Relaxed crystal structures

AlGeO3 (P-31m), relaxed in r2SCAN:
{"group": "P-31m", "cell": {"a": 4.822, "c": 5.785}, "sites": [["Al", "2c", "1/3", "2/3", 0], ["Ge", "2e", 0, 0, 0.2916], ["O", "6k", 0.3446, 0, 0.1798]]}

ErAlGeO5 (Pbam), relaxed in r2SCAN:
{"group": "Pbam", "cell": {"a": 7.185, "b": 8.291, "c": 5.588}, "sites": [["Er", "4g", 0.142, 0.3265, 0], ["Al", "4e", 0, 0, 0.2486], ["Ge", "4h", 0.1194, 0.6448, 0.5], ["O", "4f", 0, 0.5, 0.2843], ["O", "4g", 0.1631, 0.0546, 0], ["O", "4h", 0.1532, 0.0702, 0.5], ["O", "8i", 0.1075, 0.7876, 0.252]]}
